Relaxed surfaces of LiAlSeTe (Pna21)

Miller indices refer to the conventional cell with roughly a = 7.1 Å, b = 8.6 Å, c = 6.8 Å. A slab's termination, or an adsorbate's site, needn't be the most stable one. Unless it was free, the lattice is the bulk crystal's, which may come from another functional.

A (011) slab (8 Al, 8 Li, 8 Se and 8 Te atoms), relaxed in r2SCAN+rVV10 with the first 12 atoms held:
32
Lattice="7.3331 0 0 0 10.8688 0 0 0 23.8808" pbc="T T F"
Li 0.775 0.209 10.262
Li 2.892 5.643 10.262
Se 6.882 2.3 11.03
Se 4.117 7.735 11.03
Li 4.441 1.748 11.471
Li 6.558 7.182 11.471
Te 2.935 3.907 12.41
Te 0.731 9.342 12.41
Al 0.467 3.283 13.009
Al 3.199 8.717 13.009
Te 4.398 0.072 13.666
Te 6.602 5.506 13.666
Te 0.749 2.646 7.062
Te 2.917 8.081 7.062
Te 4.471 4.295 8.176
Te 6.529 9.73 8.176
Al 2.936 2.287 8.265
Al 0.73 7.722 8.265
Al 6.861 3.717 9.078
Al 4.139 9.152 9.078
Se 3.227 0.464 9.722
Se 0.439 5.898 9.722
Al 4.097 5.047 14.505
Al 6.903 10.481 14.505
Se 0.459 1.827 14.892
Se 3.208 7.261 14.892
Li 2.995 2.049 15.049
Li 0.671 7.484 15.049
Li 6.318 3.527 16.018
Li 4.682 8.961 16.018
Se 3.955 3.822 16.435
Se 7.045 9.256 16.435

A (100) slab (8 Al, 8 Li, 8 Se and 8 Te atoms), relaxed in r2SCAN+rVV10:
32
Lattice="6.7145 0 0 0 8.5467 0 0 0 26.8093" pbc="T T F"
Te 6.248 7.409 6.853
Li 3.616 7.359 7.303
Se 5.874 3.285 7.468
Al 3.687 3.341 8.167
Se 2.485 5.312 8.344
Al 0.001 5.404 8.3
Li 6.418 0.987 8.567
Te 2.555 1.102 8.641
Te 5.943 5.389 10.832
Li 3.171 5.488 10.822
Al 3.423 0.973 11.136
Se 5.825 0.976 11.096
Al 0.039 7.536 12.048
Se 2.454 7.554 12.069
Li 6.52 3.103 12.3
Te 2.569 3.156 12.278
Li 3.162 7.376 14.509
Te 5.926 7.429 14.531
Se 5.811 3.28 14.74
Al 3.396 3.263 14.761
Al 0.066 5.246 15.673
Se 2.467 5.25 15.713
Te 2.586 1.115 15.977
Li 6.528 1.215 15.987
Li 3.061 5.26 18.242
Te 5.913 5.375 18.168
Se 5.843 1.039 18.466
Al 3.358 1.131 18.509
Al 0.329 7.614 18.643
Se 2.516 7.558 19.341
Li 0.259 3.085 19.507
Te 2.891 3.136 19.956

A (120) slab (12 Al, 12 Li, 12 Se and 12 Te atoms), relaxed in r2SCAN+rVV10:
48
Lattice="6.7145 0 0 0 16.9748 0 0 0 23.1606" pbc="T T F"
Se 2.554 16.824 6.926
Te 2.756 4.391 7.001
Te 2.771 8.532 7.192
Se 2.531 12.543 7.202
Li 0.121 4.355 7.49
Li 0.082 8.456 7.648
Al 0.532 16.83 7.844
Al 0.408 12.564 8.092
Li 3.02 1.976 8.257
Li 3.103 14.82 8.269
Te 5.864 1.902 8.528
Al 3.366 6.31 8.515
Al 3.389 10.683 8.474
Se 5.847 10.661 8.5
Te 5.863 14.73 8.502
Se 5.828 6.386 8.667
Al 0.078 6.211 10.824
Se 2.468 6.312 10.789
Se 2.441 1.881 10.858
Te 2.508 10.766 10.932
Al 0.038 1.915 11
Li 6.438 10.655 11.033
Te 2.55 14.892 11.043
Li 6.496 14.892 11.341
Li 3.139 4.115 11.819
Te 5.907 4.115 12.118
Li 3.081 8.352 12.127
Al 3.395 0.118 12.161
Te 5.865 8.241 12.228
Se 5.798 0.151 12.303
Al 3.435 12.796 12.337
Se 5.826 12.695 12.371
Se 2.47 12.621 14.493
Te 2.507 0.13 14.633
Al 0.009 12.697 14.645
Te 2.506 4.277 14.658
Al 0.032 8.324 14.687
Se 2.49 8.346 14.66
Li 6.377 0.056 14.904
Li 6.46 4.187 14.891
Al 3.765 6.444 15.068
Al 3.89 2.178 15.317
Li 3.44 10.551 15.513
Li 3.478 14.653 15.671
Se 5.888 6.464 15.959
Te 6.129 10.476 15.969
Se 5.911 2.183 16.234
Te 6.113 14.616 16.16

A (110) slab (16 Al, 16 Li, 16 Se and 16 Te atoms), relaxed in r2SCAN+rVV10:
64
Lattice="6.7145 0 0 0 22.5229 0 0 0 25.7394" pbc="T T F"
Te 2.656 19.843 6.806
Te 6.05 16.58 7.274
Li 0.036 19.252 7.366
Li 3.475 17.39 7.713
Te 2.771 1.174 8.26
Te 2.657 12.548 8.502
Li 0.072 0.886 8.617
Li 6.561 12.601 8.842
Al 3.367 21.117 8.84
Se 5.818 21.155 8.999
Se 5.817 10.089 9.251
Se 2.527 5.052 9.574
Al 0.001 16.298 9.673
Al 3.599 10.611 9.783
Se 2.449 16.303 9.86
Al 3.379 2.832 10.097
Se 5.847 2.867 10.108
Al 0.379 4.803 10.374
Al 3.426 14.254 10.45
Se 5.813 14.196 10.587
Al 0.062 20.337 11.015
Se 2.457 20.443 10.981
Se 2.492 9.101 11.214
Al 0.078 9.223 11.24
Li 3.222 6.638 11.414
Te 5.971 6.717 11.637
Li 3.158 18.043 11.567
Te 5.926 17.957 11.582
Li 6.442 1.971 12.46
Te 2.537 2.057 12.471
Te 2.563 13.249 12.722
Li 6.53 13.346 12.823
Li 3.173 21.79 12.916
Te 5.92 21.887 13.018
Li 3.085 10.642 13.279
Te 5.894 10.557 13.269
Te 2.614 5.897 14.103
Li 6.516 17.093 14.172
Te 2.569 17.18 14.158
Li 6.579 5.976 14.326
Al 3.435 3.391 14.499
Se 5.85 3.513 14.525
Al 3.419 14.799 14.724
Se 5.815 14.694 14.759
Se 2.455 20.941 15.153
Al 0.069 20.882 15.289
Al 3.736 7.811 15.366
Se 2.49 9.747 15.631
Al 0.022 9.781 15.642
Se 5.806 18.834 15.88
Al 0.242 2.002 15.957
Al 3.358 18.839 16.067
Se 5.884 7.561 16.166
Se 2.459 2.525 16.488
Se 2.461 13.982 16.741
Li 3.204 0.013 16.897
Al 0.01 14.02 16.9
Li 3.429 11.727 17.122
Te 6.014 0.066 17.238
Te 6.128 11.44 17.48
Li 0.117 17.746 18.026
Li 3.393 15.885 18.373
Te 2.692 18.557 18.465
Te 6.013 15.294 18.934
